Relaxed structures from a DFT study of Hf on Cu's site at the 1/2⟨110⟩ edge dislocation in Cu (Fm-3m)

They can include metastable forms and reference structures, such as a clean host or a free molecule. Learned potentials proposed many of the starting structures, and made any amorphous part.

The defect in the dipole's cell (Cu743Hf), relaxed in PBEsol with the first 506 atoms held:
744
Lattice="39.2928 0 0 0.0652 24.6673 2.1821 0 0 8.7284" pbc="T T T"
Cu 5.089 1.185 0.643
Cu 7.713 1.241 0.63
Cu 12.999 1.242 0.629
Cu 15.63 1.194 0.639
Cu 10.354 1.254 0.627
Cu 18.799 7.198 0.646
Cu 23.487 0.863 0.704
Cu 20.872 0.974 0.684
Cu 18.251 1.096 0.66
Cu 4.413 7.314 0.707
Cu 16.393 7.328 0.745
Cu 6.801 7.376 0.841
Cu 14.007 7.36 0.882
Cu 9.194 7.347 0.952
Cu 11.606 7.337 0.968
Cu 11.69 3.262 1.247
Cu 1.09 3.043 1.344
Cu 19.637 3.057 1.338
Cu 3.714 3.163 1.313
Cu 6.355 3.248 1.277
Cu 14.358 3.248 1.267
Cu 17.007 3.177 1.303
Cu 9.016 3.266 1.251
Cu 25.071 9.005 1.345
Cu 27.552 8.967 1.328
Cu 30.038 8.955 1.322
Cu 32.524 8.962 1.328
Cu 35.009 8.998 1.342
Cu 27.433 2.8 1.384
Cu 22.25 2.94 1.364
Cu 24.846 2.852 1.379
Cu 22.6 9.085 1.366
Cu 37.483 9.075 1.36
Cu 0.648 9.191 1.385
Cu 20.147 9.207 1.397
Cu 3.089 9.328 1.43
Cu 17.708 9.346 1.448
Cu 22.742 15.31 1.433
Cu 5.526 9.432 1.498
Cu 15.269 9.433 1.52
Cu 20.303 15.45 1.482
Cu 5.437 15.64 1.531
Cu 15.375 15.643 1.532
Cu 17.848 15.568 1.511
Cu 7.921 15.679 1.546
Cu 12.893 15.679 1.548
Cu 10.399 9.442 1.607
Cu 12.832 9.444 1.587
Cu 7.966 9.455 1.571
Cu 10.407 15.689 1.554
Cu 10.356 5.27 1.825
Cu 13.034 5.269 1.841
Cu 4.961 5.233 1.935
Cu 15.742 5.24 1.909
Cu 7.671 5.276 1.856
Cu 21.044 5.02 2.031
Cu 38.989 5.01 2.039
Cu 2.3 5.124 2.001
Cu 18.425 5.138 1.986
Cu 28.745 4.833 2.072
Cu 31.298 4.831 2.073
Cu 23.625 4.925 2.056
Cu 26.189 4.862 2.068
Cu 33.853 4.858 2.071
Cu 36.414 4.918 2.061
Cu 23.883 11.112 2.106
Cu 26.346 11.054 2.075
Cu 21.429 11.22 2.137
Cu 24.061 17.325 2.143
Cu 1.818 11.341 2.164
Cu 18.982 11.357 2.171
Cu 4.266 11.46 2.203
Cu 6.72 11.522 2.248
Cu 16.533 11.468 2.212
Cu 21.652 17.459 2.234
Cu 24.803 23.457 2.235
Cu 22.181 23.559 2.213
Cu 19.561 23.681 2.189
Cu 3.9 23.779 2.171
Cu 16.947 23.789 2.17
Cu 6.506 23.856 2.16
Cu 9.114 23.892 2.158
Cu 11.727 23.894 2.159
Cu 14.338 23.862 2.16
Cu 9.175 11.532 2.286
Cu 11.625 11.528 2.291
Cu 14.078 11.518 2.26
Cu 19.193 17.585 2.266
Cu 6.636 17.729 2.274
Cu 14.188 17.732 2.275
Cu 16.699 17.677 2.273
Cu 9.154 17.755 2.276
Cu 11.671 17.755 2.277
Cu 3.779 1.138 2.835
Cu 6.399 1.22 2.817
Cu 14.316 1.224 2.814
Cu 16.941 1.15 2.831
Cu 9.031 1.251 2.81
Cu 11.678 1.251 2.809
Cu 24.998 6.94 2.784
Cu 27.512 6.899 2.781
Cu 30.03 6.886 2.78
Cu 32.547 6.896 2.782
Cu 35.064 6.934 2.784
Cu 22.495 7.017 2.787
Cu 37.572 7.008 2.784
Cu 0.765 7.115 2.794
Cu 20.02 7.13 2.805
Cu 3.209 7.248 2.841
Cu 25.143 13.148 2.826
Cu 24.791 0.82 2.893
Cu 22.18 0.915 2.877
Cu 19.562 1.036 2.854
Cu 17.591 7.269 2.869
Cu 22.69 13.235 2.871
Cu 20.244 13.369 2.907
Cu 3.01 13.484 2.937
Cu 17.794 13.494 2.938
Cu 5.608 7.36 2.953
Cu 15.2 7.36 2.996
Cu 5.47 13.57 2.965
Cu 7.936 13.607 2.993
Cu 10.403 13.612 3.007
Cu 12.869 13.604 2.997
Cu 15.334 13.572 2.97
Cu 20.692 19.578 3.042
Cu 18.099 19.684 3.009
Cu 5.306 19.753 2.991
Cu 7.864 19.8 2.985
Cu 10.417 19.815 2.985
Cu 12.971 19.803 2.987
Cu 15.529 19.76 2.993
Cu 12.81 7.347 3.118
Cu 7.995 7.365 3.088
Cu 23.334 19.458 3.099
Cu 10.399 7.336 3.155
Cu 7.683 3.263 3.444
Cu 10.353 3.264 3.428
Cu 13.026 3.259 3.437
Cu 20.946 2.996 3.534
Cu 2.4 3.104 3.512
Cu 18.324 3.12 3.504
Cu 5.032 3.214 3.477
Cu 15.685 3.222 3.467
Cu 23.833 9.04 3.537
Cu 26.311 8.982 3.518
Cu 28.795 8.958 3.506
Cu 31.281 8.956 3.506
Cu 33.767 8.975 3.517
Cu 36.248 9.031 3.533
Cu 26.14 2.821 3.565
Cu 23.549 2.892 3.555
Cu 21.371 9.142 3.562
Cu 38.715 9.129 3.553
Cu 1.87 9.259 3.587
Cu 18.926 9.278 3.602
Cu 4.307 9.389 3.643
Cu 23.96 15.253 3.582
Cu 21.523 15.38 3.643
Cu 14.05 9.445 3.74
Cu 16.489 9.4 3.664
Cu 6.747 9.452 3.719
Cu 19.077 15.513 3.68
Cu 4.199 15.605 3.705
Cu 16.613 15.611 3.704
Cu 6.678 15.664 3.721
Cu 9.164 15.687 3.733
Cu 11.65 15.686 3.735
Cu 14.135 15.665 3.723
Cu 22.108 21.536 3.732
Cu 19.487 21.659 3.703
Cu 6.545 21.821 3.673
Cu 14.296 21.827 3.674
Cu 16.885 21.76 3.683
Cu 9.128 21.856 3.671
Cu 11.711 21.858 3.672
Cu 9.183 9.448 3.778
Cu 11.615 9.441 3.786
Cu 9.018 5.274 4.016
Cu 11.693 5.269 4.009
Cu 17.093 5.196 4.133
Cu 6.315 5.265 4.074
Cu 14.385 5.262 4.051
Cu 24.909 4.889 4.246
Cu 35.132 4.884 4.25
Cu 22.338 4.968 4.228
Cu 37.699 4.961 4.234
Cu 0.993 5.065 4.204
Cu 19.741 5.077 4.194
Cu 3.622 5.183 4.154
Cu 27.579 11.041 4.244
Cu 27.468 4.844 4.253
Cu 30.021 4.828 4.255
Cu 32.575 4.841 4.255
Cu 25.114 11.077 4.273
Cu 22.654 11.16 4.304
Cu 20.205 11.288 4.336
Cu 5.203 23.822 4.347
Cu 15.642 23.831 4.346
Cu 7.809 23.879 4.34
Cu 10.42 23.897 4.341
Cu 13.033 23.882 4.341
Cu 3.041 11.406 4.365
Cu 17.758 11.419 4.373
Cu 5.492 11.499 4.407
Cu 15.305 11.501 4.418
Cu 22.862 17.388 4.38
Cu 20.428 17.526 4.438
Cu 23.492 23.503 4.407
Cu 20.87 23.62 4.383
Cu 18.253 23.739 4.361
Cu 7.948 11.531 4.452
Cu 10.4 11.53 4.475
Cu 12.851 11.526 4.461
Cu 17.949 17.636 4.453
Cu 5.379 17.704 4.455
Cu 7.895 17.745 4.457
Cu 12.93 17.747 4.459
Cu 15.445 17.709 4.456
Cu 10.413 17.758 4.459
Cu 20.872 0.974 5.048
Cu 18.251 1.096 5.024
Cu 5.089 1.185 5.007
Cu 7.713 1.241 4.994
Cu 12.999 1.242 4.993
Cu 15.63 1.194 5.003
Cu 10.354 1.254 4.991
Cu 26.254 6.915 4.964
Cu 28.771 6.889 4.962
Cu 31.288 6.888 4.963
Cu 33.806 6.911 4.966
Cu 23.744 6.974 4.967
Cu 36.32 6.966 4.966
Cu 21.253 7.069 4.975
Cu 38.819 7.058 4.969
Cu 1.993 7.179 4.992
Cu 18.799 7.198 5.011
Cu 23.916 13.183 5.031
Cu 23.487 0.863 5.068
Cu 4.413 7.314 5.071
Cu 16.393 7.328 5.109
Cu 21.467 13.3 5.072
Cu 19.02 13.436 5.105
Cu 4.239 13.533 5.133
Cu 16.565 13.54 5.136
Cu 6.801 7.376 5.206
Cu 14.007 7.36 5.246
Cu 6.703 13.594 5.162
Cu 9.17 13.612 5.185
Cu 11.636 13.61 5.187
Cu 14.101 13.593 5.167
Cu 22.005 19.517 5.248
Cu 19.391 19.634 5.205
Cu 16.812 19.727 5.182
Cu 6.586 19.781 5.169
Cu 9.141 19.811 5.166
Cu 11.694 19.812 5.167
Cu 14.249 19.785 5.171
Cu 9.194 7.347 5.316
Cu 11.606 7.337 5.332
Cu 6.355 3.248 5.641
Cu 14.358 3.248 5.632
Cu 9.016 3.266 5.615
Cu 11.69 3.262 5.612
Cu 27.433 2.8 5.749
Cu 22.25 2.94 5.728
Cu 24.846 2.852 5.743
Cu 1.09 3.043 5.708
Cu 19.637 3.057 5.702
Cu 3.714 3.163 5.677
Cu 17.007 3.177 5.668
Cu 25.071 9.005 5.709
Cu 27.552 8.967 5.693
Cu 30.038 8.955 5.686
Cu 32.524 8.962 5.692
Cu 35.009 8.998 5.707
Cu 22.6 9.085 5.73
Cu 37.483 9.075 5.724
Cu 0.648 9.191 5.75
Cu 20.147 9.207 5.761
Cu 3.089 9.328 5.794
Cu 17.708 9.346 5.812
Cu 22.742 15.31 5.798
Cu 20.303 15.45 5.846
Cu 5.526 9.432 5.862
Cu 15.269 9.433 5.884
Cu 7.966 9.455 5.936
Cu 5.437 15.64 5.896
Cu 15.375 15.643 5.896
Cu 17.848 15.568 5.875
Cu 7.921 15.679 5.91
Cu 10.407 15.689 5.918
Cu 12.893 15.679 5.912
Cu 23.424 21.477 5.933
Cu 20.795 21.598 5.898
Cu 18.184 21.713 5.874
Cu 5.251 21.791 5.859
Cu 7.837 21.843 5.854
Cu 13.003 21.847 5.855
Cu 15.589 21.798 5.86
Cu 10.42 21.861 5.854
Cu 10.399 9.442 5.971
Cu 12.832 9.444 5.951
Cu 7.671 5.276 6.22
Cu 10.356 5.27 6.189
Cu 13.034 5.268 6.205
Cu 18.425 5.138 6.35
Cu 4.961 5.233 6.299
Cu 15.742 5.24 6.273
Cu 28.745 4.833 6.436
Cu 31.298 4.831 6.437
Cu 23.625 4.925 6.421
Cu 26.189 4.862 6.432
Cu 33.853 4.858 6.435
Cu 36.414 4.918 6.425
Cu 21.044 5.02 6.395
Cu 38.989 5.01 6.403
Cu 2.3 5.124 6.365
Cu 26.346 11.054 6.439
Cu 23.883 11.112 6.471
Cu 21.429 11.22 6.501
Cu 1.818 11.341 6.528
Cu 18.982 11.357 6.535
Cu 24.061 17.325 6.507
Cu 3.9 23.779 6.536
Cu 16.947 23.789 6.534
Cu 6.506 23.856 6.524
Cu 9.114 23.892 6.523
Cu 11.727 23.894 6.523
Cu 14.338 23.862 6.525
Cu 4.266 11.46 6.567
Cu 6.72 11.522 6.612
Cu 9.175 11.532 6.65
Cu 14.078 11.518 6.624
Cu 16.533 11.468 6.577
Cu 21.652 17.459 6.599
Cu 19.193 17.585 6.631
Cu 6.636 17.729 6.638
Cu 14.188 17.732 6.639
Cu 16.699 17.677 6.637
Cu 9.154 17.755 6.641
Cu 11.671 17.755 6.642
Cu 24.803 23.457 6.599
Cu 22.181 23.559 6.577
Cu 19.561 23.681 6.553
Cu 11.625 11.528 6.655
Cu 24.998 6.94 7.148
Cu 27.512 6.899 7.145
Cu 30.03 6.886 7.144
Cu 32.547 6.896 7.146
Cu 35.064 6.934 7.148
Cu 37.572 7.008 7.148
Cu 22.18 0.915 7.241
Cu 19.562 1.036 7.218
Cu 3.779 1.138 7.199
Cu 6.399 1.22 7.181
Cu 14.316 1.224 7.178
Cu 16.941 1.15 7.195
Cu 9.031 1.251 7.173
Cu 11.678 1.251 7.173
Cu 22.495 7.017 7.151
Cu 0.765 7.115 7.157
Cu 20.02 7.13 7.168
Cu 3.209 7.248 7.204
Cu 17.591 7.269 7.233
Cu 25.143 13.148 7.19
Cu 22.69 13.235 7.235
Cu 24.791 0.82 7.256
Cu 5.608 7.36 7.316
Cu 20.244 13.369 7.271
Cu 3.01 13.484 7.302
Cu 17.794 13.494 7.303
Cu 5.47 13.57 7.33
Cu 15.334 13.572 7.334
Cu 7.864 19.8 7.349
Cu 10.417 19.815 7.349
Cu 15.2 7.36 7.36
Cu 7.936 13.607 7.357
Cu 10.403 13.612 7.371
Cu 12.869 13.604 7.362
Cu 20.692 19.578 7.406
Cu 18.099 19.684 7.374
Cu 5.306 19.753 7.355
Cu 12.971 19.803 7.351
Cu 15.529 19.76 7.357
Cu 10.399 7.336 7.519
Cu 12.809 7.347 7.482
Cu 7.995 7.365 7.452
Cu 23.334 19.458 7.463
Cu 5.032 3.214 7.841
Cu 15.685 3.222 7.83
Cu 7.683 3.263 7.808
Cu 10.353 3.264 7.792
Cu 13.026 3.259 7.801
Cu 26.14 2.821 7.929
Cu 23.549 2.892 7.919
Cu 20.946 2.996 7.898
Cu 2.4 3.104 7.875
Cu 18.324 3.12 7.868
Cu 23.833 9.04 7.901
Cu 26.311 8.982 7.882
Cu 28.795 8.958 7.869
Cu 31.281 8.956 7.869
Cu 33.767 8.975 7.881
Cu 36.248 9.031 7.896
Cu 21.371 9.142 7.926
Cu 38.715 9.129 7.917
Cu 23.96 15.253 7.947
Cu 1.87 9.259 7.951
Cu 18.926 9.278 7.965
Cu 4.307 9.389 8.007
Cu 16.489 9.4 8.028
Cu 21.523 15.379 8.007
Cu 19.077 15.513 8.045
Cu 6.545 21.821 8.037
Cu 14.296 21.827 8.038
Cu 16.885 21.76 8.048
Cu 9.128 21.856 8.036
Cu 11.711 21.858 8.036
Cu 9.183 9.448 8.142
Cu 14.05 9.445 8.104
Cu 6.747 9.452 8.083
Cu 4.199 15.605 8.07
Cu 16.613 15.611 8.069
Cu 6.678 15.664 8.086
Cu 9.164 15.687 8.098
Cu 11.65 15.686 8.099
Cu 14.135 15.665 8.088
Cu 22.108 21.536 8.097
Cu 19.487 21.659 8.067
Cu 11.615 9.441 8.15
Cu 6.315 5.265 8.438
Cu 9.018 5.274 8.38
Cu 11.693 5.269 8.373
Cu 14.385 5.262 8.414
Cu 3.622 5.183 8.518
Cu 17.093 5.196 8.497
Cu 27.468 4.844 8.616
Cu 30.021 4.828 8.618
Cu 32.575 4.841 8.619
Cu 24.909 4.889 8.609
Cu 35.132 4.884 8.613
Cu 22.338 4.968 8.592
Cu 37.699 4.961 8.597
Cu 0.993 5.065 8.568
Cu 19.741 5.077 8.558
Cu 27.579 11.041 8.608
Cu 25.114 11.077 8.637
Cu 22.654 11.16 8.668
Cu 20.205 11.288 8.699
Cu 3.041 11.406 8.729
Cu 17.758 11.419 8.737
Cu 22.862 17.388 8.744
Cu 20.87 23.62 8.748
Cu 18.253 23.739 8.725
Cu 5.203 23.822 8.711
Cu 15.642 23.831 8.711
Cu 7.809 23.879 8.705
Cu 10.42 23.897 8.706
Cu 13.033 23.882 8.706
Cu 5.492 11.499 8.771
Cu 7.948 11.531 8.816
Cu 10.4 11.53 8.839
Cu 12.851 11.526 8.825
Cu 15.305 11.501 8.782
Cu 20.428 17.526 8.803
Cu 17.949 17.636 8.818
Cu 5.379 17.704 8.82
Cu 7.895 17.745 8.822
Cu 12.93 17.747 8.823
Cu 15.445 17.709 8.821
Cu 10.413 17.758 8.824
Cu 23.492 23.503 8.771
Cu 26.254 6.915 9.328
Cu 28.771 6.889 9.326
Cu 31.288 6.888 9.327
Cu 33.806 6.911 9.329
Cu 23.744 6.974 9.331
Cu 36.32 6.966 9.33
Cu 21.253 7.069 9.338
Cu 38.819 7.058 9.332
Cu 1.993 7.179 9.356
Cu 23.916 13.183 9.396
Cu 21.467 13.3 9.436
Cu 19.02 13.436 9.47
Cu 4.239 13.533 9.498
Cu 16.565 13.54 9.501
Cu 6.703 13.594 9.527
Cu 9.17 13.612 9.549
Cu 14.101 13.593 9.532
Cu 16.812 19.727 9.546
Cu 6.586 19.781 9.534
Cu 9.141 19.811 9.531
Cu 11.694 19.812 9.532
Cu 14.249 19.785 9.536
Cu 11.636 13.61 9.552
Cu 22.005 19.517 9.613
Cu 19.391 19.634 9.57
Cu 18.184 21.713 10.239
Cu 5.251 21.791 10.224
Cu 7.837 21.843 10.218
Cu 13.003 21.847 10.22
Cu 15.589 21.798 10.224
Cu 10.42 21.861 10.219
Cu 23.424 21.477 10.297
Cu 20.795 21.598 10.263
Cu 26.094 0.789 0.714
Cu 28.707 0.751 0.708
Cu 31.316 0.755 0.707
Cu 33.926 0.792 0.7
Cu 36.535 0.866 0.694
Cu 39.146 0.968 0.68
Cu 2.472 1.085 0.664
Cu 30.015 2.786 1.381
Cu 32.598 2.8 1.381
Cu 35.183 2.85 1.375
Cu 37.776 2.936 1.362
Cu 25.178 15.215 1.363
Cu 34.93 15.168 1.381
Cu 37.363 15.305 1.449
Cu 0.507 15.443 1.49
Cu 2.963 15.559 1.514
Cu 28.841 17.3 1.922
Cu 31.252 17.304 1.919
Cu 33.616 17.137 1.991
Cu 26.445 17.278 2.012
Cu 28.81 11.031 2.054
Cu 31.276 11.025 2.055
Cu 33.745 11.036 2.079
Cu 36.212 11.096 2.106
Cu 38.667 11.207 2.132
Cu 36.012 17.332 2.184
Cu 38.451 17.457 2.25
Cu 27.425 23.408 2.243
Cu 30.078 23.384 2.232
Cu 32.711 23.411 2.226
Cu 35.348 23.47 2.211
Cu 37.967 23.557 2.2
Cu 1.295 23.675 2.188
Cu 1.631 17.574 2.27
Cu 4.126 17.667 2.272
Cu 27.597 13.118 2.782
Cu 30.045 13.109 2.763
Cu 32.496 13.092 2.79
Cu 34.957 13.116 2.837
Cu 27.396 0.77 2.897
Cu 29.995 0.77 2.899
Cu 32.623 0.764 2.886
Cu 35.229 0.819 2.879
Cu 37.854 0.93 2.877
Cu 1.165 1.029 2.857
Cu 37.412 13.22 2.871
Cu 0.562 13.359 2.908
Cu 0.201 19.571 3.029
Cu 2.756 19.673 3.004
Cu 36.894 19.471 3.067
Cu 26.018 19.384 3.175
Cu 28.683 19.374 3.223
Cu 31.339 19.378 3.237
Hf 34.118 19.358 3.18
Cu 39.082 2.994 3.539
Cu 33.698 15.146 3.528
Cu 26.398 15.198 3.508
Cu 28.834 15.199 3.456
Cu 31.263 15.188 3.459
Cu 28.719 2.796 3.568
Cu 31.309 2.788 3.563
Cu 33.89 2.822 3.558
Cu 36.476 2.889 3.551
Cu 36.151 15.216 3.597
Cu 38.579 15.377 3.652
Cu 1.734 15.503 3.687
Cu 38.074 21.55 3.725
Cu 1.375 21.655 3.701
Cu 3.963 21.753 3.684
Cu 24.739 21.432 3.77
Cu 27.384 21.391 3.798
Cu 30.034 21.394 3.806
Cu 32.654 21.449 3.813
Cu 35.485 21.501 3.767
Cu 27.642 17.288 4.138
Cu 30.049 17.302 4.092
Cu 30.044 11.031 4.233
Cu 32.51 11.028 4.249
Cu 32.461 17.271 4.151
Cu 34.979 11.058 4.276
Cu 37.441 11.147 4.3
Cu 0.597 11.274 4.329
Cu 34.868 17.163 4.342
Cu 25.256 17.287 4.262
Cu 37.244 17.395 4.407
Cu 0.393 17.519 4.444
Cu 26.111 23.428 4.424
Cu 28.737 23.406 4.426
Cu 31.351 23.436 4.433
Cu 34.033 23.431 4.396
Cu 36.695 23.545 4.405
Cu 39.288 23.624 4.38
Cu 2.6 23.731 4.363
Cu 2.876 17.625 4.454
Cu 28.822 13.113 4.95
Cu 39.149 0.969 5.05
Cu 2.474 1.086 5.029
Cu 26.369 13.126 4.984
Cu 31.273 13.108 4.954
Cu 33.727 13.101 4.998
Cu 36.185 13.16 5.039
Cu 31.323 0.747 5.068
Cu 26.092 0.791 5.079
Cu 28.7 0.757 5.081
Cu 33.927 0.786 5.055
Cu 36.531 0.858 5.055
Cu 38.632 13.291 5.073
Cu 1.784 13.425 5.106
Cu 38.197 19.519 5.222
Cu 1.473 19.626 5.202
Cu 4.031 19.717 5.178
Cu 24.671 19.411 5.318
Cu 35.595 19.38 5.346
Cu 27.364 19.374 5.393
Cu 30.009 19.374 5.409
Cu 32.638 19.368 5.466
Cu 30.049 15.198 5.631
Cu 30.018 2.783 5.746
Cu 32.6 2.795 5.745
Cu 35.182 2.846 5.739
Cu 37.774 2.933 5.726
Cu 25.178 15.214 5.727
Cu 27.615 15.194 5.657
Cu 32.482 15.177 5.674
Cu 34.925 15.155 5.775
Cu 37.359 15.303 5.81
Cu 0.505 15.444 5.853
Cu 2.963 15.558 5.878
Cu 34.091 21.349 5.889
Cu 36.765 21.485 5.923
Cu 0.079 21.603 5.898
Cu 2.67 21.707 5.875
Cu 26.06 21.401 5.969
Cu 28.708 21.39 5.992
Cu 31.353 21.396 5.994
Cu 28.837 17.297 6.284
Cu 31.245 17.292 6.286
Cu 28.81 11.032 6.417
Cu 31.277 11.029 6.419
Cu 33.745 11.039 6.444
Cu 26.445 17.277 6.377
Cu 33.645 17.26 6.393
Cu 36.211 11.097 6.47
Cu 38.666 11.209 6.496
Cu 36.042 17.303 6.562
Cu 38.46 17.459 6.615
Cu 1.632 17.575 6.634
Cu 4.127 17.668 6.637
Cu 27.421 23.411 6.613
Cu 30.054 23.404 6.613
Cu 32.724 23.385 6.576
Cu 35.343 23.444 6.565
Cu 37.979 23.563 6.572
Cu 1.299 23.678 6.557
Cu 27.595 13.116 7.145
Cu 30.045 13.108 7.127
Cu 32.625 0.76 7.248
Cu 35.228 0.817 7.242
Cu 37.836 0.909 7.232
Cu 1.162 1.026 7.221
Cu 32.5 13.101 7.156
Cu 34.957 13.115 7.21
Cu 37.409 13.225 7.239
Cu 30.017 0.742 7.252
Cu 27.398 0.766 7.262
Cu 0.56 13.361 7.272
Cu 36.901 19.451 7.443
Cu 0.181 19.574 7.395
Cu 2.752 19.675 7.37
Cu 26.021 19.384 7.541
Cu 34.142 19.368 7.503
Cu 28.703 19.374 7.593
Cu 31.321 19.363 7.601
Cu 28.828 15.195 7.819
Cu 31.257 15.183 7.821
Cu 28.726 2.786 7.928
Cu 31.309 2.785 7.927
Cu 33.89 2.82 7.924
Cu 36.476 2.887 7.915
Cu 39.076 2.986 7.899
Cu 26.397 15.197 7.872
Cu 33.699 15.177 7.895
Cu 36.143 15.239 7.972
Cu 38.577 15.378 8.018
Cu 1.732 15.505 8.049
Cu 3.963 21.753 8.048
Cu 24.739 21.431 8.134
Cu 32.748 21.361 8.104
Cu 35.413 21.424 8.079
Cu 38.056 21.54 8.092
Cu 1.374 21.656 8.068
Cu 27.384 21.39 8.166
Cu 30.049 21.386 8.179
Cu 27.638 17.287 8.504
Cu 30.038 17.298 8.455
Cu 32.438 17.254 8.492
Cu 30.04 11.023 8.595
Cu 32.511 11.026 8.612
Cu 34.98 11.056 8.642
Cu 25.253 17.287 8.625
Cu 37.442 11.146 8.665
Cu 0.597 11.274 8.693
Cu 34.83 17.27 8.656
Cu 34.031 23.433 8.739
Cu 36.652 23.499 8.749
Cu 39.279 23.616 8.746
Cu 2.601 23.731 8.728
Cu 37.236 17.388 8.777
Cu 0.392 17.519 8.812
Cu 2.876 17.625 8.818
Cu 26.11 23.428 8.79
Cu 28.744 23.397 8.794
Cu 31.407 23.381 8.772
Cu 26.368 13.126 9.349
Cu 28.818 13.113 9.314
Cu 31.262 13.087 9.312
Cu 33.728 13.098 9.358
Cu 36.189 13.163 9.403
Cu 38.635 13.289 9.437
Cu 1.785 13.425 9.47
Cu 4.031 19.717 9.543
Cu 35.548 19.413 9.587
Cu 38.182 19.513 9.603
Cu 1.467 19.625 9.559
Cu 32.736 19.346 9.662
Cu 24.671 19.411 9.683
Cu 27.367 19.374 9.751
Cu 30.03 19.371 9.79
Cu 32.457 15.125 10.02
Cu 27.613 15.195 10.024
Cu 30.042 15.2 9.996
Cu 2.668 21.705 10.239
Cu 26.06 21.401 10.333
Cu 31.421 21.359 10.334
Cu 34.077 21.434 10.261
Cu 36.727 21.479 10.275
Cu 0.067 21.596 10.258
Cu 28.72 21.383 10.352
